Relaxed structures from a DFT study of Ni-Al divacancy in Ni5Al3 (Cmmm)

They can include metastable forms and reference structures, such as a clean host or a free molecule. Learned potentials proposed many of the starting structures, and made any amorphous part.

A periodic cell (Al47Ni79), relaxed in r2SCAN:
126
Lattice="-6.5772 7.4016 -7.4559 -6.5772 -7.4016 7.4559 6.5772 7.4016 7.4559" pbc="T T T"
Al -6.605 5.766 -5.593
Ni -4.929 5.568 -3.748
Ni -4.921 9.232 -3.744
Al -9.845 2.059 -1.862
Al -3.303 2.065 -1.868
Ni -8.05 3.704 -1.872
Ni -5.114 3.749 -1.91
Al -3.268 5.35 -1.883
Al -6.626 5.785 -1.908
Ni -4.76 7.395 -1.883
Ni -1.796 7.398 -1.86
Al -3.268 9.461 -1.868
Ni -4.921 1.91 -0.05
Al -9.83 0 0.013
Ni -0.009 0.004 0.017
Ni -11.498 1.831 0.014
Ni -8.172 1.837 0.012
Ni -1.712 1.82 0.017
Ni -9.848 3.682 0.002
Al -6.574 3.715 -0.015
Ni -3.293 3.727 -0.017
Al -0.022 3.67 0.008
Ni -4.948 5.564 -0.021
Ni -1.632 5.553 0
Al -3.287 7.394 -0.005
Ni -4.93 9.237 -0.014
Ni -1.647 9.249 0.004
Al -0.043 11.131 0.033
Al -3.501 -0.083 0.203
Al -6.412 -1.581 1.863
Ni -11.344 0.001 1.863
Ni -8.289 -0.002 1.863
Ni -1.81 0.019 1.863
Al -6.431 1.584 1.863
Al -0.017 1.641 1.863
Al -9.837 2.05 1.863
Al -3.326 2.083 1.863
Ni -8.029 3.688 1.863
Ni -5.111 3.71 1.863
Ni -1.497 3.703 1.863
Ni 1.483 3.682 1.863
Al -3.301 5.345 1.863
Al -6.586 5.766 1.863
Al 0.009 5.752 1.863
Ni -4.774 7.397 1.863
Ni -1.805 7.396 1.863
Al -0.018 9.068 1.863
Al -3.298 9.444 1.863
Ni 1.502 11.121 1.863
Ni -1.592 11.164 1.863
Al -3.501 -0.082 3.523
Ni -9.85 -3.681 3.721
Ni -8.164 -1.841 3.707
Ni -1.729 -1.823 3.666
Al -9.83 0 3.713
Ni -6.503 0 3.74
Ni -0.009 0.004 3.709
Ni -8.172 1.837 3.714
Ni -1.712 1.82 3.709
Ni -9.848 3.682 3.724
Al -6.574 3.715 3.741
Ni -3.293 3.727 3.743
Al -0.022 3.669 3.718
Ni 1.65 5.531 3.723
Ni -4.948 5.564 3.747
Ni -1.632 5.553 3.726
Al -3.287 7.394 3.731
Ni 0.015 7.402 3.723
Al 3.288 7.399 3.738
Ni -4.93 9.237 3.74
Ni -1.647 9.249 3.722
Ni 1.643 9.275 3.712
Al -0.043 11.131 3.693
Ni -4.957 -1.95 3.783
Ni -4.921 1.91 3.776
Ni -1.89 0.002 5.508
Ni -5.106 -3.758 5.625
Ni -8.051 -3.711 5.59
Al -3.297 -2.071 5.576
Al -6.559 -1.657 5.601
Ni -4.749 0.001 5.577
Al -0.028 1.611 5.57
Al -6.564 1.652 5.611
Al -3.303 2.066 5.594
Ni 1.471 3.643 5.557
Ni -8.05 3.704 5.598
Ni -5.114 3.749 5.636
Ni -1.474 3.691 5.592
Al -3.268 5.35 5.609
Al 3.28 5.331 5.605
Al 0.019 5.745 5.581
Al -6.626 5.785 5.634
Ni -4.76 7.395 5.609
Ni -1.797 7.398 5.586
Ni 1.829 7.402 5.605
Al 0.013 9.054 5.571
Ni 4.687 7.403 5.674
Ni -1.652 -1.849 7.443
Al -3.29 -0.003 7.444
Ni -0.02 0 7.441
Ni 1.62 5.452 7.399
Ni 0.074 7.401 7.441
Ni -4.927 -1.87 7.459
Ni -6.562 0 7.459
Ni -1.652 1.847 7.451
Ni -4.934 1.873 7.47
Ni -3.273 3.72 7.46
Al 0.007 3.672 7.463
Ni 3.284 3.704 7.466
Ni -4.929 5.568 7.474
Ni -1.587 5.56 7.475
Ni 4.848 5.578 7.516
Al -3.277 -2.071 9.319
Ni -4.765 0.004 9.319
Ni -1.817 0.002 9.319
Al 0.014 1.649 9.319
Al -3.279 2.062 9.319
Ni -1.478 3.706 9.319
Ni 1.553 3.744 9.319
Al -3.262 5.362 9.319
Ni -1.651 -1.849 11.195
Ni -0.021 0 11.196
Ni -1.652 1.847 11.187
Al 0.007 3.671 11.174
Ni 3.284 3.704 11.172
Al -0.028 1.611 13.067

A periodic cell (Al47Ni79), relaxed in r2SCAN:
126
Lattice="-6.5772 7.4016 -7.4559 -6.5772 -7.4016 7.4559 6.5772 7.4016 7.4559" pbc="T T T"
Al -6.603 5.788 -5.608
Al -6.603 3.745 -3.757
Ni -4.929 5.577 -3.753
Ni -4.929 9.227 -3.753
Al -9.819 2.042 -1.857
Ni -8.036 3.698 -1.875
Ni -5.107 3.743 -1.902
Al -3.281 5.356 -1.874
Al -6.61 5.784 -1.891
Ni -4.772 7.402 -1.88
Ni -1.798 7.402 -1.851
Al -3.282 9.447 -1.874
Al -3.367 1.999 -1.796
Ni -6.47 0 -0.001
Ni -11.491 1.817 -0.001
Ni -8.127 1.834 -0.002
Ni -1.702 1.801 -0.002
Ni -4.992 1.96 -0.001
Ni -9.836 3.668 -0.001
Al -6.578 3.734 -0.002
Ni -3.304 3.718 -0.001
Al -0.034 3.653 -0.001
Ni -1.642 5.547 -0.001
Ni -4.945 5.569 -0.002
Al -3.294 7.402 -0.002
Ni -4.945 9.234 -0.001
Ni -1.642 9.256 -0.002
Al -0.034 11.15 -0.001
Ni -1.869 0 1.802
Al -0.026 1.614 1.847
Al -3.366 1.999 1.793
Ni 1.487 3.641 1.831
Al 0.008 5.733 1.845
Ni -1.798 7.402 1.848
Al 0.008 9.07 1.845
Ni 1.487 11.162 1.831
Al -6.432 -1.584 1.891
Ni -11.322 0 1.852
Ni -8.296 0 1.874
Al -6.433 1.585 1.891
Al -9.819 2.042 1.854
Ni -8.036 3.698 1.872
Ni -5.107 3.743 1.899
Ni -1.519 3.675 1.853
Al -3.282 5.356 1.871
Al -6.61 5.785 1.887
Ni -4.771 7.402 1.876
Al -3.281 9.447 1.871
Ni -1.519 11.128 1.853
Al -3.476 0 3.618
Ni -9.853 -3.673 3.727
Ni -8.17 -1.839 3.722
Ni -1.727 -1.816 3.685
Al -9.831 0 3.719
Ni -0.028 0 3.701
Ni -8.17 1.839 3.722
Ni -1.727 1.815 3.685
Ni -9.853 3.673 3.727
Ni -3.276 3.729 3.726
Al -0.025 3.657 3.699
Ni 1.654 5.461 3.668
Ni -4.929 5.576 3.75
Ni -1.593 5.563 3.731
Al -3.254 7.402 3.734
Ni 0.07 7.402 3.69
Ni -4.929 9.226 3.75
Ni -1.593 9.241 3.731
Ni 1.654 9.342 3.668
Ni -3.276 11.074 3.726
Ni -4.923 -1.94 3.785
Ni -6.507 0 3.763
Ni -4.923 1.94 3.785
Al -6.602 3.745 3.754
Al 3.101 7.402 3.835
Ni -1.875 0 5.53
Ni -5.09 -3.76 5.622
Ni -8.096 -3.727 5.6
Al -3.285 -2.078 5.598
Al -6.569 -1.669 5.608
Ni -4.764 0 5.602
Al -0.033 1.617 5.565
Al -6.569 1.669 5.608
Al -3.285 2.078 5.598
Ni -8.096 3.726 5.6
Ni -1.459 3.703 5.58
Ni 1.47 3.658 5.554
Ni -5.09 3.76 5.622
Al -3.242 5.359 5.599
Al -6.603 5.788 5.605
Al 0.145 5.818 5.562
Ni -4.745 7.401 5.601
Ni -1.719 7.402 5.579
Al 0.145 8.986 5.562
Al 3.211 5.402 5.66
Ni 4.708 7.402 5.651
Ni -4.929 -1.882 7.454
Ni -1.653 -1.848 7.454
Ni -6.565 0 7.454
Al -3.282 0 7.454
Ni -0.03 0 7.454
Ni -1.653 1.848 7.454
Ni -4.929 1.882 7.454
Ni -3.259 3.733 7.454
Al -0.001 3.668 7.454
Ni 3.273 3.683 7.454
Ni 1.585 5.442 7.454
Ni -4.914 5.584 7.454
Ni -1.55 5.568 7.454
Ni 4.875 5.601 7.455
Ni -6.57 7.401 7.454
Al -3.218 7.402 7.454
Ni 2.991 7.402 7.454
Al 3.21 5.402 9.249
Al -3.285 -2.078 9.311
Ni -4.764 0 9.306
Al -0.033 1.617 9.343
Al -3.285 2.078 9.311
Ni -1.459 3.703 9.328
Al -3.242 5.359 9.31
Ni -1.875 0 9.379
Ni 1.47 3.658 9.355
Ni -1.727 -1.815 11.224
Ni -0.027 0 11.208
Ni -1.727 1.816 11.224
Al -0.025 3.657 11.21
Al -0.026 1.614 13.061

A periodic cell (Al47Ni79), relaxed in r2SCAN:
126
Lattice="-6.5772 7.4016 -7.4559 -6.5772 -7.4016 7.4559 6.5772 7.4016 7.4559" pbc="T T T"
Al -6.602 5.76 -5.601
Ni -4.935 9.223 -3.769
Ni -4.929 5.549 -3.745
Al -9.855 2.063 -1.866
Al -3.298 2.055 -1.863
Ni -8.045 3.692 -1.863
Ni -5.106 3.706 -1.885
Al -3.286 5.337 -1.87
Al -6.594 5.76 -1.888
Ni -4.759 7.391 -1.879
Ni -1.82 7.403 -1.864
Al -3.299 9.472 -1.863
Ni -11.503 1.837 0
Ni -8.206 1.838 -0.004
Ni -4.924 1.845 0.002
Ni -1.695 1.809 -0.001
Ni -9.86 3.698 -0.001
Al -6.564 3.697 -0.003
Ni -3.295 3.698 -0.001
Al -0.02 3.675 -0.002
Ni -4.937 5.548 -0.004
Ni -1.641 5.549 -0.005
Ni -8.215 5.552 -0.001
Ni -6.568 7.4 -0.001
Al -3.293 7.395 0.001
Ni -0.01 7.414 -0.001
Ni -4.917 9.246 0.001
Ni -1.682 9.278 0.004
Al -0.035 11.118 0.018
Ni -11.348 -0.013 1.849
Ni -1.839 -0.034 1.824
Al -0.033 1.613 1.848
Ni 1.476 3.688 1.849
Ni 1.497 11.114 1.849
Al -6.502 -1.644 1.852
Ni -8.346 -0.016 1.854
Al -6.579 1.662 1.873
Al -9.853 2.049 1.852
Al -3.295 2.033 1.867
Ni -8.049 3.702 1.863
Ni -5.095 3.7 1.876
Ni -1.493 3.689 1.855
Al -3.287 5.341 1.868
Al -6.575 5.758 1.87
Al -0.002 5.759 1.853
Ni -4.764 7.393 1.877
Ni -1.813 7.405 1.864
Al -0.032 9.076 1.853
Al -3.298 9.456 1.873
Ni -1.597 11.185 1.856
Ni -4.823 0.073 1.963
Al -6.567 -3.703 3.739
Ni -3.295 -3.683 3.718
Ni -4.916 -1.856 3.721
Ni -1.674 -1.865 3.708
Ni -8.206 -1.849 3.722
Al -9.853 -0.005 3.711
Ni -6.584 0.011 3.745
Al -3.272 -0.049 3.703
Ni -0.013 -0.011 3.714
Ni -1.651 1.84 3.726
Ni -8.226 1.855 3.73
Al -6.58 3.705 3.744
Ni -3.272 3.706 3.737
Al -0.015 3.686 3.703
Ni -4.935 5.55 3.745
Ni -1.623 5.553 3.73
Ni 1.639 5.551 3.714
Al -3.276 7.392 3.742
Ni 0.007 7.414 3.715
Ni -1.649 9.257 3.727
Ni 1.643 9.281 3.685
Al -0.026 11.112 3.696
Ni -4.925 1.874 3.772
Ni -4.927 9.23 3.763
Ni 1.463 3.653 5.525
Ni 1.832 7.444 5.537
Ni -8.058 -3.707 5.591
Ni -5.102 -3.718 5.609
Al -3.289 -2.065 5.589
Al -6.561 -1.639 5.584
Ni -4.756 0.015 5.593
Ni -1.815 0.006 5.593
Al 0.008 1.628 5.585
Al -6.589 1.651 5.606
Al -3.268 2.076 5.6
Ni -8.077 3.71 5.595
Ni -5.105 3.716 5.615
Ni -1.419 3.712 5.62
Al -3.265 5.33 5.599
Al 3.232 5.327 5.591
Al -6.61 5.771 5.61
Al 0.07 5.765 5.605
Ni -4.762 7.384 5.605
Ni -1.779 7.387 5.6
Ni 4.687 7.383 5.648
Al 0.014 9.045 5.581
Ni -4.94 -1.85 7.453
Al -3.283 0.012 7.456
Ni -4.936 1.868 7.462
Ni -1.608 1.872 7.46
Ni -3.268 3.71 7.453
Al 0.139 3.743 7.467
Ni 3.216 3.759 7.464
Ni -4.932 5.548 7.456
Ni -1.584 5.541 7.457
Ni 4.883 5.549 7.465
Al 3.092 7.205 7.538
Al -3.268 7.387 7.455
Ni 0.075 7.379 7.457
Ni 6.57 7.392 7.453
Al -3.291 -2.058 9.31
Ni -4.776 0.014 9.31
Ni -1.794 0.008 9.31
Al 0.032 1.659 9.326
Al -3.264 2.075 9.308
Ni -1.435 3.714 9.297
Al -3.266 5.341 9.31
Ni 1.53 3.71 9.387
Ni -3.297 -3.709 11.168
Ni -1.657 -1.855 11.184
Al -3.274 0.007 11.164
Ni -0.016 -0.008 11.194
Ni -1.638 1.854 11.18
Ni -3.273 3.706 11.174
Al -0.026 1.611 13.059

A periodic cell (Al47Ni79), relaxed in r2SCAN:
126
Lattice="-6.5772 7.4016 -7.4559 -6.5772 -7.4016 7.4559 6.5772 7.4016 7.4559" pbc="T T T"
Al -6.609 5.744 -5.593
Ni -4.937 5.532 -3.746
Ni -6.586 7.387 -3.736
Ni -4.931 9.237 -3.735
Al -9.873 2.059 -1.864
Al -3.267 2.079 -1.877
Ni -8.069 3.698 -1.862
Ni -5.109 3.703 -1.887
Al -3.267 5.318 -1.884
Al -6.611 5.749 -1.898
Ni -4.761 7.355 -1.895
Ni -1.81 7.389 -1.871
Al -3.295 9.461 -1.866
Ni -6.576 0.024 -0.007
Al -3.284 -0.026 0.037
Ni -11.508 1.835 0.005
Ni -8.231 1.855 0.001
Ni -4.922 1.862 -0.016
Ni -1.641 1.851 -0.007
Al -6.578 3.7 -0.009
Ni -3.273 3.702 -0.01
Ni -4.933 5.539 -0.016
Ni -1.629 5.549 -0.014
Ni -6.581 7.374 -0.019
Al -3.285 7.382 -0.009
Ni -0.011 7.418 0.001
Ni -4.932 9.183 -0.05
Ni -1.693 9.265 0.022
Al -0.046 11.105 0.027
Ni -0.009 14.789 0.007
Al -6.536 -1.62 1.863
Ni -11.352 -0.017 1.863
Ni -8.368 0.005 1.863
Ni -4.784 0.018 1.863
Ni -1.794 0.002 1.863
Al -0.008 1.635 1.863
Al -6.563 1.651 1.863
Al -9.871 2.058 1.863
Al -3.285 2.054 1.863
Ni -8.056 3.702 1.863
Ni -5.096 3.701 1.863
Ni -1.469 3.7 1.863
Ni 1.47 3.703 1.863
Al -3.28 5.334 1.863
Al -6.572 5.755 1.863
Al -0.009 5.772 1.863
Ni -4.756 7.388 1.863
Ni -1.829 7.412 1.863
Al -0.037 9.067 1.863
Al -3.438 9.528 1.863
Ni 1.489 11.102 1.863
Ni -1.625 11.153 1.863
Ni -3.356 -3.687 3.725
Ni -8.171 -1.873 3.709
Ni -1.7 -1.868 3.693
Ni -4.922 -1.798 3.745
Al -9.85 -0.02 3.716
Ni -6.576 0.024 3.733
Al -3.285 -0.026 3.689
Ni -8.231 1.855 3.725
Ni -4.922 1.862 3.742
Ni -1.642 1.851 3.733
Al -6.578 3.7 3.735
Ni -3.273 3.703 3.736
Al -0.002 3.699 3.734
Ni 3.277 3.703 3.727
Ni -4.933 5.539 3.742
Ni -1.629 5.549 3.74
Ni 1.64 5.567 3.723
Ni -6.581 7.374 3.745
Al -3.285 7.382 3.735
Ni -0.011 7.418 3.725
Ni -1.694 9.265 3.704
Ni 1.635 9.274 3.71
Al -0.046 11.105 3.699
Ni -4.932 9.183 3.776
Ni -7.999 -3.699 5.534
Ni -5.105 -3.707 5.592
Al -3.3 -2.049 5.588
Al -6.544 -1.635 5.574
Ni -4.75 0.048 5.605
Ni -1.823 0.01 5.584
Al 0.007 1.629 5.584
Al -6.597 1.651 5.607
Al -3.267 2.079 5.603
Ni -8.069 3.698 5.588
Ni -5.109 3.703 5.613
Ni -1.421 3.702 5.649
Ni 1.472 3.695 5.589
Al -3.267 5.318 5.61
Al 3.278 5.352 5.594
Al -6.611 5.749 5.624
Al 0.033 5.767 5.608
Ni -4.761 7.355 5.622
Ni -1.81 7.389 5.597
Ni 1.827 7.449 5.577
Ni 4.754 7.411 5.597
Al -0.02 9.052 5.574
Al -6.578 -3.702 7.448
Ni 1.656 5.604 7.437
Ni -3.301 -3.699 7.455
Ni -1.654 -1.855 7.453
Ni -4.937 -1.834 7.459
Al -3.277 0.022 7.461
Ni -4.943 1.872 7.472
Ni -1.594 1.871 7.472
Ni -3.276 3.698 7.468
Ni 3.221 3.715 7.457
Ni -4.937 5.532 7.472
Ni -1.594 5.529 7.473
Ni 4.878 5.534 7.489
Al -3.272 7.381 7.466
Al 0.173 3.697 7.565
Al -3.295 -2.056 9.319
Ni -4.775 0.019 9.319
Ni -1.801 -0.007 9.319
Al 0.035 1.604 9.319
Al -3.272 2.06 9.319
Ni -1.447 3.694 9.319
Al -3.268 5.338 9.319
Al 0.172 3.697 11.073
Ni -1.654 -1.855 11.185
Al -3.277 0.021 11.177
Ni -1.594 1.871 11.166
Ni -3.276 3.698 11.17
Al 0.007 1.63 13.054

A periodic cell (Al47Ni79), relaxed in r2SCAN:
126
Lattice="-6.5772 7.4016 -7.4559 -6.5772 -7.4016 7.4559 6.5772 7.4016 7.4559" pbc="T T T"
Al -6.613 5.75 -5.602
Ni -4.93 5.534 -3.76
Ni -6.605 7.369 -3.752
Ni -4.934 9.199 -3.779
Al -9.867 2.047 -1.852
Al -3.27 2.075 -1.88
Ni -8.067 3.696 -1.865
Ni -5.098 3.708 -1.892
Al -3.254 5.319 -1.892
Al -6.604 5.748 -1.899
Ni -4.751 7.346 -1.914
Ni -1.82 7.399 -1.864
Al -3.3 9.448 -1.884
Ni -4.929 9.174 -0.067
Ni -11.505 1.822 0.007
Ni -8.206 1.837 -0.004
Ni -1.699 1.801 -0.001
Ni -4.917 1.874 -0.011
Ni -9.868 3.696 0.003
Al -6.572 3.705 -0.01
Ni -3.27 3.704 -0.01
Al -0.035 3.672 -0.004
Ni -4.924 5.537 -0.017
Ni -1.638 5.554 -0.006
Ni -6.567 7.37 -0.019
Al -3.293 7.386 -0.006
Ni -0.023 7.437 0.009
Ni -1.729 9.292 0.033
Al -0.056 11.116 0.023
Ni -0.017 14.774 0.005
Ni -11.345 -0.033 1.849
Ni -8.324 -0.014 1.849
Ni -1.855 -0.032 1.817
Al -0.035 1.604 1.847
Ni 1.469 3.686 1.844
Ni 1.491 11.115 1.848
Al -6.458 -1.609 1.863
Al -6.576 1.678 1.871
Al -9.855 2.042 1.851
Al -3.293 2.058 1.868
Ni -8.052 3.704 1.864
Ni -5.095 3.712 1.875
Ni -1.484 3.694 1.862
Al -3.277 5.342 1.873
Al -6.566 5.756 1.87
Al -0.018 5.777 1.855
Ni -4.75 7.386 1.877
Ni -1.838 7.429 1.866
Al -0.039 9.076 1.858
Al -3.49 9.566 1.868
Ni -1.64 11.157 1.86
Ni -4.812 0.103 1.986
Ni -3.387 -3.679 3.736
Ni -8.135 -1.877 3.701
Ni -1.707 -1.888 3.692
Al -9.824 -0.033 3.698
Al -3.262 -0.025 3.721
Ni -1.648 1.844 3.727
Ni -8.234 1.863 3.727
Al -6.583 3.713 3.75
Ni -3.259 3.713 3.746
Al -0.007 3.687 3.705
Ni 3.264 3.691 3.707
Ni -1.609 5.555 3.744
Ni 1.631 5.567 3.703
Ni -0.01 7.435 3.714
Ni -1.704 9.282 3.702
Ni 1.65 9.294 3.678
Al -0.034 11.107 3.694
Ni -4.945 -1.769 3.795
Ni -6.587 0.046 3.764
Ni -4.922 1.895 3.784
Ni -4.926 5.544 3.756
Ni -6.601 7.364 3.755
Al -3.269 7.384 3.751
Ni -4.944 9.156 3.804
Ni -7.997 -3.709 5.525
Ni 1.463 3.635 5.521
Ni 1.831 7.477 5.506
Ni -5.111 -3.714 5.623
Al -3.302 -2.05 5.614
Al -6.567 -1.631 5.608
Ni -1.818 0.004 5.599
Ni -4.758 0.058 5.625
Al 0.01 1.61 5.564
Al -6.611 1.671 5.626
Al -3.247 2.093 5.615
Ni -8.099 3.718 5.593
Ni -5.102 3.718 5.627
Al -3.24 5.318 5.619
Al 3.203 5.34 5.578
Al -6.623 5.761 5.621
Al 0.104 5.759 5.62
Ni -4.76 7.346 5.632
Ni -1.765 7.377 5.606
Al -0.003 9.061 5.567
Ni -1.378 3.709 5.654
Ni 4.678 7.381 5.658
Ni 3.16 3.749 7.437
Ni 0.097 7.395 7.448
Ni -1.648 -1.853 7.457
Ni -4.947 -1.837 7.468
Al -3.274 0.031 7.467
Ni -4.934 1.886 7.475
Ni -1.567 1.878 7.468
Ni -3.25 3.712 7.466
Al 0.264 3.72 7.538
Ni -4.933 5.53 7.469
Ni -1.518 5.521 7.475
Ni 4.84 5.536 7.482
Al 3.046 7.215 7.523
Al -3.249 7.365 7.462
Al -3.298 -2.056 9.311
Ni -4.774 0.029 9.317
Ni -1.786 -0.001 9.308
Al 0.055 1.613 9.316
Al -3.241 2.086 9.309
Ni -1.372 3.714 9.296
Al -3.24 5.328 9.309
Ni 3.075 5.394 9.301
Al 0.212 3.694 11.076
Ni -1.671 -1.861 11.185
Al -3.248 0.031 11.158
Ni -1.578 1.879 11.163
Ni -3.256 3.708 11.159
Al -0.023 1.601 13.071

A periodic cell (Al47Ni79), relaxed in r2SCAN:
126
Lattice="-6.5772 7.4016 -7.4559 -6.5772 -7.4016 7.4559 6.5772 7.4016 7.4559" pbc="T T T"
Al -6.716 5.853 -5.595
Ni -4.978 5.597 -3.764
Ni -9.847 3.699 -3.723
Ni -3.315 3.715 -3.708
Ni -8.227 5.503 -3.684
Al -3.309 7.422 -3.739
Ni -3.289 11.099 -3.722
Ni -5.102 3.749 -1.912
Al -3.314 5.375 -1.877
Ni -4.774 7.425 -1.853
Ni -1.813 7.412 -1.87
Al -3.303 9.468 -1.872
Al -9.857 2.075 -1.843
Ni -8.002 3.668 -1.809
Al -6.581 5.768 -1.848
Al -3.392 1.985 -1.727
Ni -1.652 1.876 -0.061
Ni -1.618 12.947 -0.059
Al -9.873 0.026 0.021
Ni -6.549 0.014 0.023
Ni -8.172 1.86 0.023
Ni -9.86 3.691 0.014
Al -6.45 3.669 0.017
Ni -3.341 3.713 -0.01
Al -0.029 3.701 -0.001
Ni -8.202 5.536 0.017
Ni -4.926 5.58 0.009
Ni -1.653 5.558 -0.007
Al -3.283 7.422 0.004
Ni -1.631 9.258 -0.007
Al -0.004 11.117 -0.003
Ni -3.243 0.006 0.086
Al -3.363 1.961 1.692
Al -6.583 -1.652 1.883
Ni -4.787 -0.059 1.907
Ni -11.415 0.026 1.862
Ni -8.369 0.021 1.873
Al -6.508 1.645 1.856
Al -0.156 1.572 1.86
Al -9.865 2.071 1.869
Ni -8.015 3.692 1.852
Ni -5.07 3.747 1.92
Ni -1.539 3.666 1.854
Ni 1.461 3.686 1.859
Al -3.283 5.37 1.869
Al -6.573 5.774 1.879
Al -0.009 5.753 1.863
Ni -4.765 7.425 1.875
Ni -1.799 7.411 1.867
Al 0.013 9.049 1.87
Al -3.271 9.472 1.867
Ni -1.481 11.127 1.86
Ni 1.466 11.126 1.866
Al -3.133 0.001 3.624
Al -6.575 -3.683 3.74
Ni -8.234 -1.833 3.73
Ni -4.879 -1.85 3.74
Ni -6.568 -0.004 3.729
Ni -8.21 1.846 3.72
Ni -4.862 1.826 3.692
Ni 1.603 1.853 3.71
Al -6.558 3.693 3.736
Ni -3.296 3.716 3.722
Al -0.023 3.705 3.718
Ni -8.225 5.546 3.734
Ni 1.645 5.533 3.72
Ni -1.648 5.559 3.734
Al -3.274 7.421 3.739
Ni 0.015 7.398 3.742
Ni -1.623 9.255 3.742
Al -0.006 11.107 3.722
Ni -0.06 0.02 3.751
Ni -1.686 1.915 3.755
Ni -4.927 5.587 3.752
Al 3.284 7.399 3.762
Ni 1.656 9.252 3.761
Ni -4.714 -0.005 5.544
Ni -8.104 -3.681 5.578
Ni -5.093 -3.695 5.605
Al -3.263 -2.075 5.611
Al -6.566 -1.63 5.586
Ni -1.82 0.005 5.597
Al -6.544 1.63 5.578
Al -0.022 1.663 5.601
Al -3.286 2.067 5.605
Ni -8.055 3.678 5.572
Ni -5.091 3.705 5.596
Ni -1.482 3.739 5.621
Ni 1.47 3.71 5.587
Al -3.296 5.361 5.608
Al 3.291 5.378 5.638
Al -6.57 5.766 5.582
Al -0.004 5.763 5.604
Ni 1.809 7.344 5.633
Ni -4.756 7.426 5.598
Ni -1.798 7.422 5.612
Ni 4.787 7.416 5.619
Al 0.064 9.035 5.63
Ni -4.963 -5.541 7.476
Ni -4.934 -1.858 7.457
Ni -6.563 0.002 7.452
Al -3.291 -0.005 7.461
Ni -0.008 0.016 7.468
Ni -4.93 1.856 7.457
Ni -1.652 1.867 7.474
Ni 1.639 1.865 7.466
Ni -3.297 3.72 7.47
Al 0.01 3.721 7.476
Ni 3.289 3.706 7.451
Ni -4.955 5.574 7.477
Ni -1.649 5.576 7.477
Ni 1.634 5.574 7.476
Al 3.334 5.409 9.248
Al -3.284 -2.077 9.325
Ni -4.759 -0.005 9.332
Ni -1.824 0.005 9.337
Al -0.014 1.656 9.342
Al -3.307 2.07 9.332
Ni -1.494 3.714 9.336
Ni 1.506 3.712 9.338
Al -3.302 5.364 9.332
Ni -0.013 0.019 11.196
Ni -1.687 1.871 11.211
Ni 1.651 1.863 11.191
Al 0 1.663 13.037
Ni -0.011 0.017 14.888

A periodic cell (Al47Ni79), relaxed in r2SCAN:
126
Lattice="-6.5772 7.4016 -7.4559 -6.5772 -7.4016 7.4559 6.5772 7.4016 7.4559" pbc="T T T"
Al -6.609 5.732 -5.593
Ni -4.942 5.537 -3.739
Ni -6.567 7.404 -3.726
Ni -4.923 9.249 -3.732
Ni -9.769 3.699 -3.612
Al -9.85 2.041 -1.853
Al -3.284 2.066 -1.866
Ni -5.114 3.699 -1.885
Al -3.284 5.331 -1.865
Al -6.586 5.765 -1.877
Ni -4.741 7.387 -1.86
Ni -1.813 7.378 -1.862
Al -3.272 9.442 -1.878
Ni -8.018 3.699 -1.823
Ni -3.191 11.1 -0.119
Ni -11.5 1.847 0.002
Ni -8.2 1.838 0.009
Ni -4.918 1.84 -0.007
Ni -1.636 1.849 -0.011
Ni -9.848 3.699 -0.002
Al -6.543 3.699 0.01
Ni -3.281 3.699 -0.001
Ni -1.637 5.549 -0.011
Ni -8.201 5.559 0.009
Ni -4.917 5.558 -0.007
Ni -6.557 7.414 -0.005
Al -3.278 7.445 0.044
Ni -1.652 9.243 0.007
Ni -4.892 9.287 0.041
Al -0.053 11.1 0.029
Al -6.568 -1.649 1.862
Ni -11.354 -0.008 1.863
Ni -8.371 -0.001 1.863
Ni -4.781 -0.018 1.862
Ni -1.768 0.003 1.862
Al -6.548 1.631 1.863
Al -0.001 1.643 1.863
Al -3.276 2.034 1.862
Al -9.855 2.058 1.862
Ni -8.037 3.699 1.863
Ni -5.068 3.699 1.862
Ni -1.475 3.699 1.862
Ni 1.485 3.699 1.863
Al -3.276 5.363 1.862
Al -6.548 5.766 1.862
Al -0.001 5.754 1.862
Ni -4.781 7.415 1.863
Ni -1.768 7.394 1.863
Al -0.032 9.068 1.863
Ni -1.675 11.1 1.862
Ni 1.499 11.1 1.862
Ni -8.207 -1.864 3.719
Ni -4.893 -1.889 3.685
Ni -1.652 -1.845 3.717
Al -9.86 -0.012 3.722
Ni -6.557 -0.016 3.73
Al -3.278 -0.047 3.682
Ni -8.201 1.838 3.716
Ni -4.917 1.839 3.732
Ni -1.637 1.849 3.736
Ni -9.848 3.699 3.727
Al -6.543 3.698 3.715
Ni -3.281 3.699 3.726
Al 0.005 3.699 3.732
Ni -1.636 5.549 3.736
Ni 1.654 5.55 3.724
Ni -8.2 5.559 3.715
Ni -4.918 5.558 3.732
Ni -6.557 7.414 3.73
Al -3.279 7.444 3.682
Ni 0.011 7.395 3.729
Ni -1.653 9.242 3.717
Ni -4.892 9.288 3.684
Ni 1.635 9.262 3.716
Al -0.053 11.1 3.696
Ni 3.285 11.1 3.725
Ni -8.018 3.699 5.548
Ni -8.033 -3.703 5.576
Ni -5.088 -3.702 5.589
Al -3.272 -2.045 5.602
Al -6.543 -1.646 5.572
Ni -4.741 0.01 5.585
Ni -1.813 0.019 5.588
Al -6.585 1.632 5.602
Al 0.034 1.643 5.609
Al -3.284 2.066 5.591
Ni -5.114 3.699 5.61
Ni -1.456 3.699 5.605
Ni 1.489 3.699 5.592
Al -3.284 5.331 5.59
Al 3.305 5.357 5.578
Al -6.586 5.765 5.602
Al 0.034 5.755 5.609
Ni -4.741 7.387 5.585
Ni -1.813 7.378 5.587
Ni 1.836 7.412 5.596
Ni 4.764 7.421 5.593
Al -0.009 9.034 5.579
Al -6.572 -3.703 7.449
Ni -4.922 -1.852 7.457
Ni -6.567 -0.007 7.451
Al -3.282 0.008 7.459
Ni -4.943 1.861 7.465
Ni -1.629 1.86 7.462
Ni -3.292 3.699 7.456
Al 0.032 3.699 7.495
Ni -4.942 5.537 7.465
Ni -1.63 5.538 7.462
Ni 1.685 5.512 7.496
Ni 4.925 5.556 7.464
Ni -6.567 7.404 7.451
Al -3.282 7.39 7.459
Ni 0.02 7.385 7.451
Al 3.299 7.355 7.499
Al -3.278 -2.062 9.318
Ni -4.777 0.004 9.318
Ni -1.794 -0.003 9.318
Al 0.009 1.645 9.319
Al -3.291 2.043 9.318
Ni -1.515 3.699 9.318
Al 2.219 3.701 9.318
Al -3.291 5.354 9.318
Al 0.032 3.699 11.142
Al -3.282 0.008 11.177
Ni -1.63 1.86 11.174
Al 0.034 1.643 13.027
